Relaxed structures: I4/mcm Mo5Ge3(101) on P42/mnm MoO2(101)

1 cell of Mo5Ge3(101) on 2 of MoO2(101), with [1-1-1] along [1-1-1]; the film is strained by +1.9% and −0.1% in the plane and −0.5% along its normal. The learned potential PET-MAD placed the film on the substrate, for up to three pairs of terminations. DFT then relaxed up to 6 Å on each side of the interface, with the rest of the substrate held and the rest of the film rigid, and the same atoms of each slab alone.

The interface (18 Ge, 50 Mo and 40 O atoms), relaxed in r2SCAN+rVV10:
108
Lattice="4.912 5.6079 0 -4.912 5.6079 0 0 0 38.4" pbc="T T F"
O 1.121 1.42 7.258
O -3.574 4.228 7.259
O 1.338 4.228 7.259
O 1.121 7.028 7.258
Mo 2.301 2.648 7.996
Mo -4.751 5.453 7.996
Mo 0.161 5.453 7.996
Mo 2.301 8.256 7.996
O -1.099 3.932 8.455
O -1.356 6.737 8.457
O 3.556 6.737 8.457
O -1.099 9.54 8.455
O 1.376 3.062 9.607
O -3.831 5.865 9.61
O 1.081 5.865 9.61
O 1.376 8.67 9.607
Mo -0.062 4.297 10.166
Mo -2.392 7.101 10.169
Mo 2.52 7.101 10.169
Mo -0.062 9.905 10.166
O -0.988 2.633 10.927
O -1.465 5.438 10.928
O 3.447 5.438 10.928
O -0.988 8.241 10.927
O 0.985 4.268 11.957
O -3.437 7.075 11.956
O 1.475 7.075 11.956
O 0.985 9.876 11.957
Mo 0 2.611 12.702
Mo -2.456 5.415 12.702
Mo 2.456 5.415 12.702
Mo 0 8.219 12.702
O -1.391 3.83 13.238
O 3.875 6.613 13.222
O -1.446 9.403 13.246
O -1.038 6.625 13.28
O 1.04 8.678 14.347
O 1.004 3.056 14.366
O -3.446 5.862 14.359
O 1.44 5.901 14.384
Mo -0.039 1.423 14.849
Mo -2.342 4.27 14.89
Mo 2.441 4.258 14.889
Mo -0.059 7.106 14.914
O 4.088 5.213 15.467
O -1.518 2.528 15.564
O -0.878 5.374 15.625
O -1.563 8.183 15.637
O 0.811 1.431 16.705
O -3.263 4.151 16.703
O 1.546 4.322 16.847
O 0.835 7.155 16.997
Mo -0.006 10.514 17.268
Mo 2.236 2.554 17.493
Mo 2.669 8.027 17.522
O 3.44 6.258 17.556
Mo -0.08 5.481 17.693
O -1.75 6.412 17.737
O -0.962 3.839 17.917
O -0.881 9.003 18.112
Mo 0.157 1.261 18.698
Mo 0.648 7.87 19.093
Mo -1.819 6.746 19.686
Ge 1.372 3.25 19.825
Mo -1.226 3.765 19.941
Ge 2.846 6.835 19.937
Ge -3.552 4.81 20.102
Mo -1.101 9.783 20.11
Mo 0.737 5.563 20.724
Mo 0.29 1.275 21.486
Ge -0.373 7.718 21.71
Mo -1.973 5.652 22.089
Mo 2.145 8.284 22.106
Ge 2.958 5.684 22.154
Mo 2.218 3.07 22.305
Ge -0.302 3.592 22.519
Mo 0.344 9.954 22.829
Mo 0.679 5.789 23.665
Ge -3.621 6.569 23.978
Mo -1.207 1.549 24.257
Mo -1.944 4.532 24.348
Ge 2.964 4.53 24.344
Mo -1.215 7.508 24.438
Ge 1.292 8.07 24.706
Mo 0.698 3.264 25.109
Mo 0.323 10.272 25.79
Ge -0.268 5.472 26.191
Mo -1.939 3.411 26.514
Ge 2.96 3.394 26.523
Mo 2.227 6.031 26.482
Mo -2.685 6.384 26.591
Ge -0.262 1.347 26.895
Mo 0.321 7.773 27.316
Mo 0.723 3.538 27.993
Ge -3.642 4.392 28.319
Mo 3.668 4.905 28.573
Mo -1.915 2.256 28.74
Ge -1.969 7.758 28.686
Mo -1.242 5.241 28.825
Ge 1.252 5.797 29.28
Mo 0.694 1.085 29.53
Mo 0.234 8.081 29.986
Mo 2.427 3.723 30.529
Ge -0.179 3.281 30.668
Mo -2.642 4.176 30.722
Mo 3.071 6.761 30.825
Ge -1.921 6.72 31.105
Ge -0.234 10.392 31.165

The strained slab of I4/mcm Mo5Ge3(101) alone (18 Ge and 30 Mo atoms), relaxed in r2SCAN+rVV10:
48
Lattice="4.912 5.6079 0 -4.912 5.6079 0 0 0 25.6" pbc="T T F"
Ge 2.519 6.21 6.67
Mo 0.038 1.197 6.77
Ge 1.241 3.404 7.182
Mo 0.827 7.899 7.401
Mo -1.427 3.191 7.704
Ge -3.555 4.794 7.705
Mo -2.035 7.044 7.672
Mo -1.247 9.73 7.932
Mo 0.644 5.566 8.463
Mo 0.217 1.235 9.159
Mo -2.043 5.641 9.734
Ge -0.401 7.663 9.665
Ge 2.871 5.696 9.767
Mo 2.125 8.208 9.792
Mo 2.134 3.017 9.995
Ge -0.377 3.595 10.185
Mo 0.27 9.991 10.563
Mo 0.645 5.727 11.369
Ge -3.672 6.535 11.693
Mo -1.28 1.501 11.969
Mo -2.017 4.485 12.06
Ge 2.891 4.483 12.056
Mo -1.288 7.46 12.15
Ge 1.219 8.023 12.418
Mo 0.625 3.216 12.821
Mo 0.25 10.224 13.503
Ge -0.341 5.424 13.903
Ge 2.886 3.346 14.236
Mo -2.013 3.363 14.226
Mo 2.154 5.983 14.194
Mo -2.758 6.336 14.303
Ge -0.335 1.3 14.608
Mo 0.248 7.725 15.028
Mo 0.65 3.49 15.705
Ge -3.715 4.344 16.032
Mo 3.595 4.857 16.286
Ge -2.042 7.71 16.398
Mo -1.315 5.193 16.537
Mo 2.923 7.816 16.452
Ge 1.179 5.749 16.993
Mo 0.621 1.038 17.242
Mo 0.161 8.033 17.698
Mo 2.354 3.675 18.242
Ge -0.252 3.233 18.38
Mo -2.715 4.128 18.435
Mo 2.997 6.713 18.537
Ge -1.994 6.672 18.817
Ge -0.307 10.344 18.878

The interface (18 Ge, 50 Mo and 40 O atoms), relaxed in r2SCAN+rVV10:
108
Lattice="4.912 5.6079 0 -4.912 5.6079 0 0 0 38.4" pbc="T T F"
O 1.121 1.42 7.274
O -3.574 4.228 7.275
O 1.338 4.228 7.275
O 1.121 7.028 7.274
Mo 2.301 2.648 8.012
Mo -4.751 5.453 8.012
Mo 0.161 5.453 8.012
Mo 2.301 8.256 8.012
O -1.099 3.932 8.471
O -1.356 6.737 8.473
O 3.556 6.737 8.473
O -1.099 9.54 8.471
O 1.376 3.062 9.623
O -3.831 5.865 9.626
O 1.081 5.865 9.626
O 1.376 8.67 9.623
Mo -0.062 4.297 10.182
Mo -2.392 7.101 10.185
Mo 2.52 7.101 10.185
Mo -0.062 9.905 10.182
O -0.988 2.633 10.943
O -1.465 5.438 10.944
O 3.447 5.438 10.944
O -0.988 8.241 10.943
O 0.985 4.268 11.973
O -3.437 7.075 11.972
O 1.475 7.075 11.972
O 0.985 9.876 11.973
Mo 0 2.611 12.718
Mo -2.456 5.415 12.718
Mo 2.456 5.415 12.718
Mo 0 8.219 12.718
O -1.397 3.832 13.262
O -1.044 6.631 13.286
O 3.866 6.624 13.252
O -1.403 9.434 13.275
O -3.505 5.855 14.345
O 1.027 3.031 14.364
O 1.441 5.858 14.384
O 1.027 8.671 14.365
Mo -0.071 1.455 14.908
Mo -2.421 4.285 14.913
Mo 2.502 4.25 14.929
Mo -0.036 7.077 14.931
O -1.563 2.536 15.546
O -0.878 5.353 15.632
O 3.981 5.324 15.695
O -1.531 8.14 15.651
O 0.871 1.392 16.696
O 1.562 4.188 16.713
O -3.406 4.349 16.706
O 0.868 7.068 16.82
Mo 0.083 5.274 17.502
Mo -2.556 7.987 17.52
Mo 2.446 8.242 17.483
Mo 0.011 10.964 17.578
O -0.932 3.79 17.74
O -1.56 6.37 17.896
O 3.442 6.612 17.878
O -1.08 9.308 18.008
Mo 0.453 8.586 19.211
Ge 0.912 1.919 19.696
Mo 2.609 3.831 19.728
Ge -2.157 3.865 19.768
Mo 3.348 6.871 19.848
Mo -1.528 6.471 19.907
Ge 0.96 5.911 20.09
Mo 0.432 10.696 20.669
Mo -0.075 3.746 21.414
Ge -0.714 8.533 21.634
Ge -2.286 5.008 22.035
Mo 2.584 5.008 22.008
Mo 1.813 8.016 22.013
Mo -3.074 7.641 22.224
Ge -0.664 1.444 22.436
Mo -0.004 6.313 22.749
Mo 0.346 10.49 23.56
Ge 0.94 4.085 23.893
Mo -1.542 3.503 24.191
Ge -2.288 6.135 24.248
Mo 2.593 6.131 24.25
Mo -1.539 8.791 24.324
Ge 0.928 8.204 24.607
Mo 0.334 1.795 25.009
Mo -0.041 6.003 25.691
Ge 4.28 5.195 26.092
Mo -3.037 4.633 26.36
Ge -2.307 7.268 26.449
Mo 2.608 7.269 26.448
Mo 1.858 4.285 26.501
Ge -0.64 3.732 26.83
Mo -0.048 8.485 27.204
Mo 0.35 1.57 27.895
Ge 0.93 6.304 28.253
Mo -1.587 5.772 28.484
Ge -2.302 8.507 28.636
Mo -2.299 2.78 28.713
Ge -3.959 4.815 28.81
Mo 3.356 5.431 28.795
Mo 0.373 4.034 29.441
Mo -0.118 8.278 30.044
Mo -3.015 6.894 30.466
Ge -0.676 1.988 30.698
Mo 1.931 6.345 30.704
Mo -2.46 4.048 30.787
Ge -0.664 5.91 31.026
Mo -0.165 10.689 31.072
Ge 2.48 3.795 31.208

The strained slab of I4/mcm Mo5Ge3(101) alone (18 Ge and 30 Mo atoms), relaxed in r2SCAN+rVV10:
48
Lattice="4.912 5.6079 0 -4.912 5.6079 0 0 0 25.6" pbc="T T F"
Mo 0.258 8.404 6.943
Ge 0.968 1.915 6.988
Ge -2.219 3.81 7.026
Mo 2.795 3.757 7.247
Ge 0.921 5.875 7.43
Mo 3.364 6.814 7.443
Mo -1.633 6.471 7.7
Mo -4.474 5.119 8.07
Mo -0.037 3.768 8.764
Ge -0.684 8.566 9.292
Mo 2.567 4.98 9.393
Mo 1.796 7.872 9.376
Ge -2.302 4.79 9.49
Mo -3.036 7.547 9.637
Ge -0.64 1.426 9.873
Mo -0.023 6.213 10.236
Mo 0.361 10.466 10.977
Ge 0.977 4.022 11.305
Mo -1.484 3.417 11.642
Ge -2.278 6.046 11.684
Mo 2.617 6.071 11.695
Mo -1.555 8.715 11.826
Ge 0.947 8.146 12.055
Mo 0.353 1.736 12.457
Mo -0.022 5.944 13.139
Ge 4.299 5.136 13.54
Mo -3.018 4.575 13.808
Mo 1.877 4.226 13.949
Ge -2.288 7.209 13.897
Mo 2.628 7.21 13.896
Ge -0.62 3.673 14.277
Mo -0.029 8.427 14.652
Mo 0.37 1.512 15.343
Ge 0.95 6.246 15.701
Mo -1.568 5.713 15.931
Ge -2.283 8.448 16.084
Mo -2.28 2.722 16.161
Mo 3.375 5.372 16.243
Ge -3.94 4.756 16.258
Mo 0.393 3.975 16.889
Mo -0.099 8.219 17.492
Mo -2.996 6.835 17.913
Ge -0.657 1.929 18.146
Mo -2.441 3.989 18.235
Mo 1.951 6.286 18.152
Ge -0.644 5.852 18.474
Mo -0.146 10.631 18.52
Ge 2.5 3.736 18.656

The interface (18 Ge, 50 Mo and 40 O atoms), relaxed in r2SCAN+rVV10:
108
Lattice="4.912 5.6079 0 -4.912 5.6079 0 0 0 38.4" pbc="T T F"
O 1.121 1.42 7.01
O -3.574 4.228 7.011
O 1.338 4.228 7.011
O 1.121 7.028 7.01
Mo 2.301 2.648 7.748
Mo -4.751 5.453 7.748
Mo 0.161 5.453 7.748
Mo 2.301 8.256 7.748
O -1.099 3.932 8.207
O -1.356 6.737 8.209
O 3.556 6.737 8.209
O -1.099 9.54 8.207
O 1.376 3.062 9.359
O -3.831 5.865 9.361
O 1.081 5.865 9.361
O 1.376 8.67 9.359
Mo -0.062 4.297 9.918
Mo -2.392 7.101 9.921
Mo 2.52 7.101 9.921
Mo -0.062 9.905 9.918
O -0.988 2.633 10.679
O -1.465 5.438 10.68
O 3.447 5.438 10.68
O -0.988 8.241 10.679
O 0.985 4.268 11.709
O -3.437 7.075 11.708
O 1.475 7.075 11.708
O 0.985 9.876 11.709
Mo 0 2.611 12.454
Mo -2.456 5.415 12.454
Mo 2.456 5.415 12.454
Mo 0 8.219 12.454
O -1.405 3.833 13.024
O -1.05 6.63 13.02
O 3.853 6.634 12.994
O -1.411 9.434 12.998
O 1.032 3.029 14.092
O -3.512 5.853 14.078
O 1.424 5.853 14.1
O 1.034 8.668 14.1
Mo -0.052 1.442 14.649
Mo -2.438 4.291 14.661
Mo 2.525 4.279 14.663
Mo -0.039 7.077 14.655
O -1.533 2.561 15.34
O 3.944 5.356 15.317
O -0.902 5.374 15.37
O -1.515 8.162 15.363
O 1.519 4.2 16.407
O 0.897 1.365 16.474
O -3.478 4.314 16.5
O 0.901 7.068 16.548
Mo 2.415 8.171 17.14
Mo 0.043 5.254 17.249
Mo -2.531 8.071 17.216
O -0.94 3.786 17.441
O 3.473 6.572 17.52
Mo 0.022 10.956 17.478
O -1.534 6.44 17.623
O -1.116 9.398 17.666
Mo 2.616 3.982 19.334
Ge 0.887 2.14 19.383
Ge -2.52 3.845 19.387
Mo 3.336 6.975 19.497
Mo -1.629 6.456 19.584
Ge 0.923 6.027 19.761
Mo -4.485 5.303 20.275
Mo -0.174 3.931 21.009
Ge -0.66 8.646 21.069
Mo 2.593 5.128 21.645
Ge -2.345 5.075 21.688
Mo 1.814 8.115 21.657
Mo -3.017 7.747 21.826
Ge -0.623 1.585 22.045
Mo -0.059 6.455 22.345
Mo 0.317 10.603 23.198
Ge 0.928 4.21 23.479
Mo -1.535 3.617 23.805
Ge -2.313 6.259 23.871
Mo 2.586 6.254 23.855
Mo -1.543 8.91 23.927
Ge 0.938 8.309 24.226
Mo 0.307 1.925 24.624
Mo -0.068 6.133 25.305
Ge 4.253 5.325 25.706
Mo -3.064 4.763 25.975
Mo 1.84 4.417 26.15
Ge -2.334 7.397 26.063
Mo 2.582 7.398 26.062
Ge -0.678 3.849 26.396
Mo -0.074 8.618 26.797
Mo 0.329 1.711 27.501
Ge 0.911 6.478 27.898
Mo -1.606 5.904 28.118
Mo -2.323 2.945 28.32
Ge 2.606 3.002 28.312
Ge -3.995 4.964 28.427
Mo 3.308 5.522 28.383
Mo 0.337 4.173 28.985
Mo -0.077 8.432 29.657
Mo -3.082 7.011 30.131
Ge -0.8 2.043 30.279
Mo -2.339 4.325 30.408
Mo 1.893 6.255 30.371
Mo -0.163 10.817 30.721
Ge -0.712 6.305 30.941
Ge 2.815 3.681 31.231
Mo 0.349 4.09 31.39

The strained slab of I4/mcm Mo5Ge3(101) alone (18 Ge and 30 Mo atoms), relaxed in r2SCAN+rVV10:
48
Lattice="4.912 5.6079 0 -4.912 5.6079 0 0 0 25.6" pbc="T T F"
Ge 0.734 1.937 6.596
Ge -2.481 3.764 6.795
Mo 2.373 3.933 7.041
Ge 0.681 6.106 7.125
Mo 3.206 6.849 7.152
Mo -1.91 6.495 7.354
Mo -4.563 5.285 7.884
Mo -0.104 3.874 8.376
Ge -0.711 8.613 8.536
Mo 2.45 5.037 9.097
Mo 1.727 7.957 9.111
Ge -2.388 4.841 9.163
Mo -3.098 7.638 9.281
Ge -0.71 1.553 9.552
Mo -0.163 6.363 9.835
Mo 0.229 10.541 10.614
Ge 0.846 4.153 10.998
Mo -1.605 3.54 11.305
Ge -2.406 6.162 11.34
Mo 2.506 6.198 11.362
Mo -1.656 8.83 11.405
Ge 0.835 8.241 11.708
Mo 0.22 1.84 12.107
Mo -0.155 6.047 12.789
Ge 4.166 5.239 13.19
Mo -3.151 4.678 13.458
Ge -2.421 7.312 13.547
Mo 2.495 7.313 13.546
Mo 1.753 4.332 13.634
Ge -0.764 3.764 13.88
Mo -0.161 8.533 14.281
Mo 0.242 1.626 14.985
Ge 0.824 6.393 15.381
Mo -1.693 5.819 15.602
Mo -2.41 2.86 15.804
Ge 2.519 2.917 15.795
Ge -4.082 4.879 15.911
Mo 3.221 5.437 15.867
Mo 0.25 4.087 16.469
Mo -0.164 8.347 17.14
Mo -3.169 6.925 17.614
Ge -0.886 1.958 17.763
Mo -2.426 4.24 17.892
Mo 1.806 6.17 17.855
Mo -0.25 10.732 18.205
Ge -0.799 6.219 18.424
Ge 2.729 3.595 18.715
Mo 0.262 4.005 18.874
